Relaxed structures from a DFT study of Ta at the coincidence interface of Mo(001) with TiN(001)

They can include metastable forms and reference structures, such as a clean host or a free molecule. Learned potentials proposed many of the starting structures, and made any amorphous part.

A periodic cell (Mo73N36TaTi36), relaxed in r2SCAN with the first 26 atoms held:
146
Lattice="6.3013 6.3013 0 -6.3013 6.3013 0 -0.3913 -0.3913 23.6406" pbc="T T T"
Ti 0.128 2.231 19.224
N -2.032 6.373 19.151
Ti 2.118 4.221 19.257
N -4.114 4.291 19.339
Ti 0.077 6.375 19.267
Ti -2.03 8.482 19.267
Ti 2.101 8.51 19.252
Ti 0.106 10.506 19.252
Ti -2.035 4.213 19.351
N 0.045 4.298 19.352
N 4.235 4.281 19.358
N 2.178 6.338 19.358
Ti -4.191 6.37 19.351
Ti 4.269 6.372 19.354
N 0.043 8.448 19.354
N -4.107 8.45 19.352
N 0.029 0.049 19.465
N -2.054 2.132 19.465
Mo -3.588 4.816 21.495
Mo -0.289 4.812 21.5
Mo 2.977 5.08 21.509
Mo -3.592 8.115 21.5
Mo -0.277 8.128 21.508
Mo -0.518 1.585 21.584
Mo 3.044 7.966 21.555
Mo -0.438 11.449 21.555
Mo 0.07 2.173 0.987
Mo -3.086 5.32 0.972
Mo 0.056 5.323 0.968
Mo 3.195 5.299 0.976
Mo -3.08 8.46 0.971
Mo 0.05 8.455 0.968
Mo 3.192 8.471 0.99
Mo 0.066 11.598 0.989
Mo -1.518 3.746 2.521
Mo 1.636 3.739 2.514
Mo -4.66 6.886 2.521
Mo -1.516 6.889 2.505
Mo 1.626 6.886 2.523
Mo -1.518 10.031 2.522
Mo 1.633 10.038 2.53
Mo 4.782 6.886 2.571
Mo 0.06 2.164 4.112
Mo -3.092 5.313 4.117
Mo 0.059 5.323 4.122
Mo 3.208 5.311 4.13
Mo -3.083 8.464 4.124
Mo 0.058 8.463 4.125
Mo 3.199 8.465 4.125
Mo 0.06 11.604 4.125
Mo -1.519 3.745 5.659
Mo 1.645 3.75 5.663
Mo -4.662 6.886 5.658
Mo -1.516 6.89 5.686
Mo 1.638 6.884 5.691
Mo 4.774 6.878 5.683
Mo -1.521 10.044 5.692
Mo 1.634 10.039 5.696
Mo 0.062 2.167 7.183
Mo -3.074 5.33 7.246
Mo 0.052 8.457 7.238
Mo 3.209 5.31 7.285
Mo 0.063 5.352 7.281
Mo -3.053 8.467 7.279
Mo 3.187 8.455 7.26
Mo 0.051 11.593 7.262
Mo -1.389 3.612 8.738
Mo 1.512 3.616 8.735
Mo -4.792 7.015 8.736
Mo 4.907 7.011 8.744
Mo -1.615 6.79 8.87
Mo 1.723 6.805 8.867
Mo -1.599 10.127 8.87
Ta 1.752 10.155 8.895
Mo 0.04 8.443 10.001
Mo 0.058 2.156 10.551
Mo 0.064 5.68 10.63
Mo -2.735 8.466 10.621
Mo 2.858 8.435 10.652
Mo 0.033 11.264 10.651
Mo -2.163 4.384 11
Mo 2.284 4.391 10.999
Mo -4.02 6.239 11
Mo 4.128 6.23 11.008
Ti 0.065 8.468 12.569
N 0.058 6.35 12.83
N -2.055 8.462 12.826
N 2.173 8.459 12.846
N 0.055 10.576 12.847
N 0.055 2.157 12.899
Ti 0.056 0.117 12.99
Ti -1.986 2.16 12.992
Ti 2.102 2.163 12.987
Ti -4.201 4.202 13.005
Ti 0.06 4.203 12.988
N -2.044 4.263 13.022
N 2.161 4.263 13.029
N -4.142 6.36 13.023
Ti -1.983 6.421 12.998
Ti 2.099 6.416 13.013
N 4.255 6.358 13.037
Ti -1.988 10.502 13.011
Ti -4.15 6.363 15.05
N -2.045 6.359 15.042
Ti 0.059 6.387 15.049
Ti -2.016 8.464 15.049
N 0.059 8.463 15.031
N -2.054 2.16 15.094
Ti 0.059 2.162 15.127
N -4.141 4.263 15.069
Ti -2.04 4.255 15.05
N 0.056 4.273 15.08
Ti 2.153 4.255 15.069
N 4.258 4.264 15.073
N -6.244 6.351 15.094
N 2.161 6.361 15.074
Ti 4.264 6.365 15.073
N -4.131 8.46 15.079
Ti 2.131 8.464 15.072
Ti 0.058 10.535 15.071
Ti 0.041 0.056 17.246
Ti -2.048 2.143 17.245
N 0.056 2.16 17.194
N -2.045 4.25 17.209
Ti -4.127 4.279 17.181
Ti 0.038 4.283 17.199
N 2.159 4.262 17.187
Ti 4.261 4.287 17.199
N -4.155 6.36 17.21
Ti -2.05 6.355 17.185
N 0.065 6.365 17.182
Ti 2.183 6.363 17.198
N 4.262 6.366 17.229
Ti -4.123 8.442 17.198
Ti 0.045 8.45 17.203
N -2.04 8.47 17.182
N 2.158 8.463 17.185
N 0.059 10.563 17.184
Mo -1.912 6.494 22.945
Mo 1.242 3.346 22.988
Mo -1.909 3.369 23.025
Mo -5.038 6.498 23.024
Mo 1.223 6.499 22.986
Mo -1.907 9.629 22.987
Mo 1.233 9.638 22.999
Mo 4.384 6.488 23.175

A periodic cell (Mo73N36TaTi36), relaxed in r2SCAN with the first 26 atoms held:
146
Lattice="6.3013 6.3013 0 -6.3013 6.3013 0 -0.3913 -0.3913 23.6406" pbc="T T T"
Ti 0.128 2.231 19.224
N -2.032 6.373 19.151
Ti 2.118 4.221 19.257
N -4.114 4.291 19.339
Ti 0.077 6.375 19.267
Ti -2.03 8.482 19.267
Ti 2.101 8.51 19.252
Ti 0.106 10.506 19.252
Ti -2.035 4.213 19.351
N 0.045 4.298 19.352
N 4.235 4.281 19.358
N 2.178 6.338 19.358
Ti -4.191 6.37 19.351
Ti 4.269 6.372 19.354
N 0.043 8.448 19.354
N -4.107 8.45 19.352
N 0.029 0.049 19.465
N -2.054 2.132 19.465
Mo -3.588 4.816 21.495
Mo -0.289 4.812 21.5
Mo 2.977 5.08 21.509
Mo -3.592 8.115 21.5
Mo -0.277 8.128 21.508
Mo -0.518 1.585 21.584
Mo 3.044 7.966 21.555
Mo -0.438 11.449 21.555
Mo 0.069 2.17 0.987
Mo -3.086 5.317 0.975
Mo 0.056 5.32 0.967
Mo 3.195 5.296 0.974
Mo -3.08 8.458 0.971
Mo 0.05 8.452 0.968
Mo 3.193 8.468 0.99
Mo 0.066 11.595 0.991
Mo -1.519 3.743 2.523
Mo 1.635 3.735 2.513
Mo -4.66 6.882 2.522
Mo -1.516 6.885 2.506
Mo 1.627 6.882 2.522
Mo -1.518 10.028 2.522
Mo 1.632 10.033 2.531
Mo 4.782 6.883 2.568
Mo 0.06 2.161 4.112
Mo -3.092 5.309 4.13
Mo 0.059 5.319 4.115
Mo 3.207 5.307 4.117
Mo -3.083 8.458 4.124
Mo 0.058 8.458 4.126
Mo 3.199 8.46 4.125
Mo 0.06 11.6 4.132
Mo -1.524 3.742 5.667
Mo 1.642 3.738 5.657
Mo -4.659 6.874 5.664
Mo -1.521 6.882 5.689
Mo 1.637 6.883 5.692
Mo 4.78 6.875 5.674
Mo -1.516 10.036 5.689
Mo 1.636 10.039 5.694
Mo 0.062 2.157 7.183
Mo 3.225 5.292 7.244
Mo 0.052 8.463 7.238
Mo -3.091 5.312 7.288
Mo 0.05 5.333 7.262
Mo -3.053 8.457 7.28
Mo 3.187 8.468 7.26
Mo 0.063 11.574 7.281
Mo -1.394 3.615 8.74
Mo 1.508 3.61 8.738
Mo -4.789 7.009 8.733
Mo 4.911 7.014 8.741
Mo -1.596 6.801 8.872
Ta 1.749 6.769 8.897
Mo -1.619 10.137 8.87
Mo 1.726 10.119 8.865
Mo 0.041 8.492 10.001
Mo 0.056 2.157 10.551
Mo -2.737 8.464 10.62
Mo 0.059 11.255 10.62
Mo 0.035 5.666 10.658
Mo 2.858 8.488 10.653
Mo -2.176 4.39 11.002
Mo 2.284 4.384 11.002
Mo -4.02 6.233 10.998
Mo 4.139 6.237 11.007
Ti 0.066 8.458 12.57
N 0.057 6.349 12.832
N -2.055 8.463 12.825
N 2.173 8.461 12.846
N 0.056 10.575 12.844
N 0.055 2.158 12.899
Ti 0.057 0.115 12.983
Ti -1.986 2.161 12.992
Ti 2.101 2.163 12.987
Ti -4.207 4.205 13.012
Ti 0.059 4.201 12.994
N -2.047 4.266 13.025
N 2.161 4.264 13.031
N -4.142 6.36 13.021
Ti -1.988 6.425 13
Ti 2.104 6.419 13.005
N 4.258 6.36 13.035
Ti -1.982 10.505 13.008
N -2.046 6.361 15.044
Ti 0.06 6.389 15.045
Ti -2.016 8.467 15.049
N 0.059 8.465 15.03
N -2.054 2.161 15.094
Ti 0.058 2.162 15.128
N -4.142 4.265 15.072
Ti -2.04 4.256 15.053
N 0.056 4.275 15.081
Ti 2.153 4.256 15.068
N 4.258 4.266 15.072
N -6.244 6.352 15.092
Ti -4.15 6.364 15.05
N 2.162 6.363 15.069
Ti 4.264 6.366 15.069
N -4.131 8.461 15.079
Ti 2.131 8.465 15.071
Ti 0.057 10.537 15.075
Ti 0.041 0.057 17.248
Ti -2.048 2.143 17.246
N 0.056 2.16 17.193
Ti -4.127 4.279 17.181
N -2.045 4.25 17.21
Ti 0.038 4.284 17.198
N 2.159 4.263 17.187
Ti 4.26 4.288 17.198
N -4.155 6.361 17.209
Ti -2.049 6.356 17.185
N 0.065 6.365 17.182
Ti 2.183 6.364 17.198
N 4.262 6.366 17.229
Ti -4.123 8.443 17.198
N -2.04 8.471 17.182
Ti 0.046 8.45 17.202
N 2.158 8.464 17.184
N 0.059 10.563 17.185
Mo -1.913 6.492 22.945
Mo 1.242 3.344 22.988
Mo -1.909 3.367 23.025
Mo -5.038 6.495 23.024
Mo 1.222 6.498 22.988
Mo -1.906 9.627 22.986
Mo 1.233 9.636 22.997
Mo 4.384 6.487 23.174

A periodic cell (Mo73N36TaTi36), relaxed in r2SCAN with the first 26 atoms held:
146
Lattice="6.3013 6.3013 0 -6.3013 6.3013 0 -0.3913 -0.3913 23.6406" pbc="T T T"
Ti 0.128 2.231 19.224
N -2.032 6.373 19.151
Ti 2.118 4.221 19.257
N -4.114 4.291 19.339
Ti 0.077 6.375 19.267
Ti -2.03 8.482 19.267
Ti 2.101 8.51 19.252
Ti 0.106 10.506 19.252
Ti -2.035 4.213 19.351
N 0.045 4.298 19.352
N 4.235 4.281 19.358
N 2.178 6.338 19.358
Ti -4.191 6.37 19.351
Ti 4.269 6.372 19.354
N 0.043 8.448 19.354
N -4.107 8.45 19.352
N 0.029 0.049 19.465
N -2.054 2.132 19.465
Mo -3.588 4.816 21.495
Mo -0.289 4.812 21.5
Mo 2.977 5.08 21.509
Mo -3.592 8.115 21.5
Mo -0.277 8.128 21.508
Mo -0.518 1.585 21.584
Mo 3.044 7.966 21.555
Mo -0.438 11.449 21.555
Mo 0.066 2.174 0.986
Mo -3.089 5.32 0.974
Mo 0.053 5.324 0.967
Mo 3.192 5.3 0.975
Mo -3.083 8.462 0.969
Mo 0.047 8.455 0.969
Mo 3.19 8.472 0.991
Mo 0.063 11.598 0.99
Mo -1.523 3.747 2.519
Mo 1.631 3.741 2.511
Mo -4.665 6.888 2.517
Mo -1.521 6.89 2.503
Mo 1.622 6.887 2.52
Mo -1.523 10.032 2.519
Mo 1.628 10.038 2.529
Mo 4.777 6.887 2.567
Mo 0.053 2.168 4.106
Mo -3.098 5.315 4.127
Mo 0.052 5.324 4.12
Mo 3.201 5.313 4.125
Mo -3.089 8.466 4.121
Mo 0.053 8.463 4.132
Mo 3.195 8.466 4.13
Mo 0.053 11.606 4.128
Mo -1.533 3.751 5.659
Mo 1.637 3.753 5.657
Mo -4.668 6.883 5.651
Mo -1.526 6.889 5.685
Mo 1.631 6.889 5.689
Mo 4.764 6.88 5.675
Mo -1.524 10.044 5.687
Mo 1.629 10.043 5.691
Mo 0.048 2.172 7.167
Mo -3.098 5.319 7.279
Mo 3.205 5.311 7.272
Mo 0.053 5.355 7.276
Mo -3.054 8.473 7.268
Mo 0.05 8.465 7.25
Mo 3.166 8.467 7.275
Mo 0.048 11.575 7.27
Mo -1.389 3.612 8.73
Mo 1.504 3.62 8.734
Mo -4.809 7.03 8.675
Mo 4.902 7.018 8.737
Mo -1.615 6.808 8.864
Mo 1.729 6.789 8.861
Mo -1.615 10.134 8.864
Mo 1.717 10.138 8.858
Mo 0.081 8.449 9.989
Mo 0.091 2.123 10.552
Mo 0.056 5.705 10.637
Mo -2.704 8.496 10.623
Mo 2.824 8.468 10.63
Mo 0.028 11.225 10.621
Mo -2.122 4.338 11.009
Mo 2.275 4.409 10.995
Ta -4.01 6.226 10.963
Mo 4.115 6.244 11
Ti 0.058 8.467 12.549
N 0.059 6.353 12.834
N -2.049 8.467 12.827
N 2.169 8.461 12.847
N 0.053 10.571 12.843
N 0.058 2.155 12.901
Ti 0.051 0.112 12.982
Ti -1.983 2.154 12.991
Ti 2.104 2.17 12.986
Ti -4.2 4.192 13.014
Ti 0.067 4.199 12.993
N -2.037 4.257 13.029
N 2.163 4.267 13.027
N -4.138 6.357 13.01
Ti -1.974 6.42 13.002
Ti 2.101 6.423 13.014
N 4.254 6.36 13.031
Ti -1.988 10.511 13.009
Ti -2.037 4.253 15.05
Ti -4.147 6.361 15.042
N -2.043 6.357 15.045
Ti 0.061 6.389 15.049
Ti -2.013 8.465 15.045
N 0.061 8.463 15.038
N -2.052 2.159 15.094
Ti 0.063 2.158 15.124
N -4.138 4.263 15.074
N 0.058 4.273 15.082
Ti 2.154 4.255 15.067
N 4.26 4.265 15.07
N -6.241 6.349 15.093
N 2.164 6.361 15.075
Ti 4.267 6.367 15.069
N -4.127 8.458 15.079
Ti 2.131 8.464 15.075
Ti 0.06 10.535 15.071
Ti 0.043 0.056 17.247
Ti -2.046 2.142 17.248
N 0.057 2.159 17.192
N -2.044 4.249 17.209
Ti -4.127 4.278 17.18
Ti 0.04 4.282 17.199
N 2.16 4.261 17.186
Ti 4.261 4.287 17.199
N -4.154 6.36 17.211
Ti -2.049 6.356 17.184
N 0.066 6.365 17.183
Ti 2.184 6.363 17.197
N 4.263 6.366 17.228
Ti -4.123 8.441 17.197
Ti 0.047 8.45 17.204
N -2.039 8.47 17.181
N 2.16 8.463 17.186
N 0.06 10.562 17.183
Mo -1.914 6.495 22.944
Mo 1.24 3.346 22.987
Mo -1.911 3.369 23.023
Mo -5.039 6.497 23.023
Mo 1.221 6.499 22.985
Mo -1.908 9.63 22.986
Mo 1.231 9.638 22.996
Mo 4.382 6.489 23.173

A slab (Mo73N36TaTi36), relaxed in r2SCAN with the first 26 atoms held:
146
Lattice="6.3013 6.3013 0 -6.3013 6.3013 0 0 0 35.49" pbc="T T F"
Ti 0.128 2.231 12.841
N -2.032 6.373 12.768
Ti 2.118 4.221 12.874
Ti 0.077 6.375 12.884
Ti -2.03 8.482 12.884
Ti 2.101 8.51 12.869
Ti 0.106 10.506 12.869
Ti -2.035 4.213 12.968
N -4.114 4.291 12.956
N 0.045 4.298 12.969
N 4.235 4.281 12.975
N 2.178 6.338 12.975
Ti -4.191 6.37 12.968
Ti 4.269 6.372 12.971
N 0.043 8.448 12.971
N -4.107 8.45 12.969
N 0.029 0.049 13.082
N -2.054 2.132 13.082
Mo -3.588 4.816 15.112
Mo -0.289 4.812 15.117
Mo 2.977 5.08 15.126
Mo -3.592 8.115 15.117
Mo -0.277 8.128 15.126
Mo -0.518 1.585 15.201
Mo 3.044 7.966 15.172
Mo -0.438 11.449 15.172
N 0.052 2.156 6.526
N -2.043 4.259 6.495
N 2.16 4.264 6.509
N -4.146 6.362 6.495
N 0.057 6.362 6.499
N 4.258 6.361 6.512
N -2.044 8.463 6.499
N 2.162 8.458 6.517
N 0.053 10.567 6.518
Ti 0.056 0.059 6.685
Ti -2.044 2.161 6.684
Ti 2.158 2.158 6.675
Ti -4.143 4.263 6.677
Ti 0.055 4.262 6.675
Ti 4.256 4.261 6.679
Ti -2.044 6.361 6.653
Ti 2.158 6.361 6.679
Ti 0.056 8.46 6.673
N -2.045 6.361 8.646
N 0.056 0.06 8.691
N -2.043 2.16 8.691
Ti 0.06 2.164 8.718
N 2.158 2.157 8.674
N -4.142 4.264 8.68
Ti -2.045 4.257 8.668
N 0.053 4.263 8.674
Ti 2.15 4.254 8.69
N 4.259 4.261 8.679
Ti -4.149 6.361 8.669
Ti 0.061 6.362 8.676
N 2.157 6.363 8.679
Ti 4.259 6.363 8.692
Ti -2.043 8.465 8.677
N 0.055 8.46 8.669
Ti 2.151 8.468 8.702
Ti 0.062 10.557 8.701
Ti 0.039 0.058 10.83
Ti -2.046 2.143 10.833
N 0.057 2.162 10.809
N -2.043 4.249 10.832
Ti -4.121 4.285 10.791
Ti 0.038 4.279 10.782
N 2.155 4.259 10.808
Ti 4.254 4.294 10.809
Ti -2.057 6.348 10.799
N -4.156 6.362 10.831
N 0.064 6.363 10.81
Ti 2.19 6.358 10.807
Ti -4.126 8.443 10.782
N -2.042 8.47 10.811
Ti 0.046 8.452 10.769
N 2.158 8.463 10.813
N 0.058 10.563 10.813
N 4.263 6.367 10.853
Mo 1.243 3.348 16.613
Mo -1.912 6.491 16.563
Mo 1.225 6.499 16.613
Mo -1.906 9.628 16.61
Mo 1.233 9.637 16.625
Mo -1.909 3.366 16.651
Mo -5.038 6.496 16.651
Mo 4.384 6.487 16.805
Mo -3.481 4.924 18.235
Mo -0.338 4.931 18.229
Mo 2.801 4.907 18.234
Mo -3.475 8.068 18.231
Mo -0.343 8.061 18.227
Mo 2.795 8.078 18.247
Mo -0.327 11.201 18.25
Mo -0.326 1.779 18.261
Mo 1.24 3.344 19.791
Mo -1.91 3.352 19.802
Mo -5.055 6.493 19.798
Mo -1.912 6.495 19.768
Mo 1.232 6.491 19.796
Mo -1.915 9.637 19.788
Mo 1.238 9.644 19.805
Mo 4.391 6.493 19.852
Mo -0.337 1.769 21.398
Mo -3.487 4.919 21.384
Mo -0.337 4.919 21.381
Mo 2.811 4.915 21.388
Mo -3.488 8.068 21.383
Mo -0.341 8.068 21.375
Mo 2.814 8.069 21.384
Mo -0.336 11.218 21.39
Mo 1.238 3.345 22.938
Mo -5.064 6.492 22.939
Mo -1.912 6.493 22.95
Mo -1.911 3.341 22.956
Mo 1.24 6.496 22.976
Mo 4.392 6.494 22.971
Mo -1.913 9.645 22.954
Mo 1.238 9.642 22.979
Mo -0.357 1.769 24.546
Mo -3.486 4.906 24.532
Mo -0.343 4.938 24.528
Mo 2.812 4.929 24.529
Mo -3.464 8.067 24.524
Mo -0.328 8.068 24.509
Mo 2.804 8.069 24.511
Mo -0.341 11.202 24.528
Mo -1.937 3.344 26.134
Mo 1.243 3.356 26.067
Mo -5.059 6.48 26.067
Mo -1.89 6.503 26.136
Mo 4.364 6.492 26.135
Mo -1.886 9.633 26.133
Mo 1.233 6.515 26.174
Mo 1.235 9.622 26.176
Mo -0.486 8.067 27.528
Mo 2.902 8.071 27.516
Mo -0.243 4.83 27.598
Mo 2.752 4.814 27.607
Mo -3.546 5.014 27.608
Mo -0.242 11.314 27.6
Ta -0.308 1.769 27.73
Mo -3.583 8.068 27.655
Mo 1.323 3.411 29.022
Mo -4.976 6.425 29.021

A slab (Mo73N36TaTi36), relaxed in r2SCAN with the first 26 atoms held:
146
Lattice="6.3013 6.3013 0 -6.3013 6.3013 0 0 0 35.49" pbc="T T F"
Ti 0.128 2.231 12.841
N -2.032 6.373 12.768
Ti 2.118 4.221 12.874
Ti 0.077 6.375 12.884
Ti -2.03 8.482 12.884
Ti 2.101 8.51 12.869
Ti 0.106 10.506 12.869
Ti -2.035 4.213 12.968
N -4.114 4.291 12.956
N 0.045 4.298 12.969
N 4.235 4.281 12.975
N 2.178 6.338 12.975
Ti -4.191 6.37 12.968
Ti 4.269 6.372 12.971
N 0.043 8.448 12.971
N -4.107 8.45 12.969
N 0.029 0.049 13.082
N -2.054 2.132 13.082
Mo -3.588 4.816 15.112
Mo -0.289 4.812 15.117
Mo 2.977 5.08 15.126
Mo -3.592 8.115 15.117
Mo -0.277 8.128 15.126
Mo -0.518 1.585 15.201
Mo 3.044 7.966 15.172
Mo -0.438 11.449 15.172
N 0.052 2.156 6.526
N -2.043 4.259 6.495
N 2.16 4.263 6.509
N -4.146 6.362 6.495
N 0.057 6.361 6.499
N 4.258 6.361 6.512
N -2.044 8.462 6.498
N 2.162 8.458 6.517
N 0.053 10.567 6.517
Ti 0.056 0.059 6.684
Ti -2.045 2.161 6.684
Ti 2.158 2.158 6.675
Ti -4.143 4.262 6.677
Ti 0.055 4.262 6.675
Ti 4.256 4.261 6.678
Ti -2.044 6.36 6.652
Ti 2.158 6.36 6.679
Ti 0.056 8.46 6.673
N -2.045 6.36 8.646
N 0.056 0.06 8.691
N -2.043 2.16 8.691
Ti 0.06 2.164 8.717
N -4.142 4.263 8.68
Ti -2.045 4.257 8.668
N 0.053 4.262 8.674
Ti 2.15 4.254 8.69
N 4.259 4.261 8.678
Ti -4.149 6.361 8.668
Ti 0.061 6.362 8.676
N 2.158 6.362 8.679
Ti 4.259 6.363 8.692
N -4.143 8.458 8.674
Ti -2.043 8.465 8.676
N 0.055 8.46 8.669
Ti 2.152 8.468 8.702
Ti 0.062 10.556 8.701
Ti 0.039 0.058 10.831
Ti -2.046 2.143 10.833
N 0.057 2.161 10.809
N -2.043 4.249 10.832
Ti -4.12 4.284 10.791
Ti 0.038 4.279 10.782
N 2.155 4.259 10.808
Ti 4.254 4.294 10.809
Ti -2.057 6.348 10.798
N -4.156 6.362 10.831
N 0.064 6.363 10.81
Ti 2.19 6.358 10.807
Ti -4.126 8.443 10.782
N -2.042 8.47 10.811
Ti 0.046 8.452 10.769
N 2.159 8.463 10.813
N 0.058 10.563 10.813
N 4.263 6.367 10.853
Mo 1.241 3.347 16.614
Mo -1.914 6.491 16.564
Mo 1.223 6.498 16.613
Mo -1.907 9.628 16.61
Mo 1.231 9.637 16.625
Mo -1.91 3.366 16.652
Mo -5.04 6.496 16.652
Mo 4.382 6.487 16.807
Mo -3.482 4.924 18.234
Mo -0.34 4.931 18.229
Mo 2.799 4.907 18.232
Mo -3.477 8.068 18.232
Mo -0.345 8.061 18.227
Mo 2.793 8.079 18.247
Mo -0.328 1.779 18.259
Mo -0.33 11.201 18.25
Mo 1.237 3.345 19.794
Mo -1.914 3.352 19.804
Mo -5.058 6.492 19.8
Mo -1.915 6.495 19.769
Mo 1.228 6.492 19.796
Mo -1.918 9.637 19.788
Mo 1.235 9.644 19.806
Mo 4.387 6.493 19.854
Mo -0.34 1.77 21.394
Mo -3.49 4.918 21.383
Mo -0.339 4.922 21.379
Mo 2.806 4.918 21.383
Mo -3.49 8.07 21.385
Mo -0.344 8.067 21.375
Mo 2.81 8.069 21.384
Mo -0.34 11.217 21.39
Mo 1.234 3.343 22.943
Mo -5.068 6.491 22.944
Mo -1.917 6.493 22.949
Mo -1.918 3.343 22.961
Mo 1.235 6.496 22.977
Mo 4.385 6.493 22.974
Mo -1.916 9.646 22.956
Mo 1.234 9.642 22.976
Mo -0.356 1.765 24.529
Mo -3.491 4.905 24.527
Mo -0.35 4.933 24.523
Mo 2.813 4.928 24.521
Mo -3.475 8.063 24.53
Mo -0.342 8.075 24.513
Mo 2.806 8.076 24.514
Mo -0.342 11.205 24.525
Mo -1.93 3.335 26.132
Mo 1.234 3.353 26.076
Mo -5.068 6.479 26.073
Mo -1.903 6.502 26.144
Mo 4.366 6.501 26.149
Mo -1.904 9.635 26.127
Ta 1.232 6.516 26.192
Mo 1.234 9.633 26.179
Mo -0.293 4.784 27.627
Mo 2.753 4.772 27.627
Mo -3.566 5 27.599
Mo -0.551 8.126 27.561
Mo 3.002 8.131 27.558
Mo -0.269 11.301 27.599
Mo -0.256 1.748 27.658
Mo -3.576 8.046 27.658
Mo 1.229 3.335 29.006
Mo -5.07 6.459 29.001

A slab (Mo73N36TaTi36), relaxed in r2SCAN with the first 26 atoms held:
146
Lattice="6.3013 6.3013 0 -6.3013 6.3013 0 0 0 35.49" pbc="T T F"
Ti 0.128 2.231 12.841
N -2.032 6.373 12.768
Ti 2.118 4.221 12.874
Ti 0.077 6.375 12.884
Ti -2.03 8.482 12.884
Ti 2.101 8.51 12.869
Ti 0.106 10.506 12.869
Ti -2.035 4.213 12.968
N -4.114 4.291 12.956
N 0.045 4.298 12.969
N 4.235 4.281 12.975
N 2.178 6.338 12.975
Ti -4.191 6.37 12.968
Ti 4.269 6.372 12.971
N 0.043 8.448 12.971
N -4.107 8.45 12.969
N 0.029 0.049 13.082
N -2.054 2.132 13.082
Mo -3.588 4.816 15.112
Mo -0.289 4.812 15.117
Mo 2.977 5.08 15.126
Mo -3.592 8.115 15.117
Mo -0.277 8.128 15.126
Mo -0.518 1.585 15.201
Mo 3.044 7.966 15.172
Mo -0.438 11.449 15.172
N 0.052 2.156 6.526
N -2.043 4.259 6.495
N 2.16 4.264 6.509
N -4.146 6.362 6.495
N 0.057 6.362 6.499
N 4.258 6.361 6.512
N -2.044 8.463 6.499
N 2.162 8.458 6.517
N 0.053 10.567 6.518
Ti 0.056 0.059 6.685
Ti -2.045 2.161 6.684
Ti 2.158 2.158 6.675
Ti -4.143 4.263 6.677
Ti 0.055 4.262 6.675
Ti 4.256 4.261 6.679
Ti -2.044 6.361 6.653
Ti 2.158 6.361 6.679
Ti 0.055 8.46 6.673
N -2.045 6.361 8.646
N 0.056 0.06 8.691
N -2.043 2.16 8.691
Ti 0.06 2.164 8.718
N 2.158 2.157 8.674
N -4.142 4.264 8.681
Ti -2.045 4.257 8.668
N 0.053 4.262 8.674
Ti 2.15 4.254 8.69
N 4.258 4.261 8.679
Ti -4.149 6.361 8.669
Ti 0.061 6.362 8.677
N 2.157 6.363 8.679
Ti 4.259 6.363 8.692
Ti -2.043 8.465 8.676
N 0.055 8.46 8.669
Ti 2.151 8.468 8.702
Ti 0.062 10.557 8.701
Ti 0.039 0.058 10.83
Ti -2.046 2.143 10.833
N 0.057 2.161 10.809
N -2.043 4.249 10.832
Ti -4.121 4.285 10.791
Ti 0.038 4.279 10.782
N 2.155 4.259 10.808
Ti 4.254 4.294 10.809
Ti -2.057 6.348 10.799
N -4.156 6.362 10.831
N 0.064 6.363 10.81
Ti 2.19 6.358 10.807
Ti -4.126 8.443 10.782
N -2.042 8.47 10.811
Ti 0.046 8.452 10.769
N 2.158 8.463 10.813
N 0.058 10.563 10.813
N 4.263 6.367 10.853
Mo 1.242 3.348 16.614
Mo -1.912 6.491 16.564
Mo 1.224 6.499 16.614
Mo -1.906 9.629 16.61
Mo 1.232 9.637 16.626
Mo -1.909 3.366 16.652
Mo -5.039 6.497 16.651
Mo 4.384 6.488 16.807
Mo -3.479 4.925 18.233
Mo -0.337 4.931 18.23
Mo 2.802 4.907 18.234
Mo -3.474 8.069 18.231
Mo -0.342 8.062 18.228
Mo 2.796 8.079 18.247
Mo -0.327 11.201 18.249
Mo -0.325 1.779 18.258
Mo 1.24 3.345 19.793
Mo -1.91 3.353 19.805
Mo -5.054 6.493 19.796
Mo -1.911 6.495 19.769
Mo 1.232 6.492 19.797
Mo -1.914 9.638 19.789
Mo 1.239 9.645 19.807
Mo 4.391 6.493 19.854
Mo -0.334 1.769 21.391
Mo -3.486 4.92 21.378
Mo -0.336 4.92 21.383
Mo 2.813 4.916 21.387
Mo -3.486 8.068 21.383
Mo -0.341 8.069 21.378
Mo 2.816 8.07 21.387
Mo -0.333 11.219 21.386
Mo 1.239 3.35 22.943
Mo -5.063 6.493 22.934
Mo -1.913 3.345 22.964
Mo -1.908 6.496 22.95
Mo 1.24 6.499 22.978
Mo 4.386 6.496 22.976
Mo -1.91 9.648 22.958
Mo 1.239 9.64 22.979
Mo -0.366 1.781 24.523
Mo -3.472 4.893 24.519
Mo -0.338 4.938 24.532
Mo 2.813 4.934 24.53
Mo -3.454 8.079 24.523
Mo -0.325 8.067 24.517
Mo 2.802 8.069 24.517
Mo -0.349 11.194 24.518
Mo 1.24 3.36 26.078
Ta -5.061 6.491 26.058
Mo -1.893 6.499 26.145
Mo -1.888 9.636 26.145
Mo -1.933 3.336 26.151
Mo 1.239 6.515 26.181
Mo 4.369 6.499 26.151
Mo 1.24 9.63 26.187
Mo -0.47 8.049 27.533
Mo 2.932 8.051 27.53
Mo -0.265 4.835 27.6
Mo 2.741 4.82 27.601
Mo -3.533 4.987 27.623
Mo -0.288 11.289 27.622
Mo -0.255 1.787 27.684
Mo -3.561 8.084 27.684
Mo 1.238 3.36 29.007
Mo -5.06 6.477 28.995
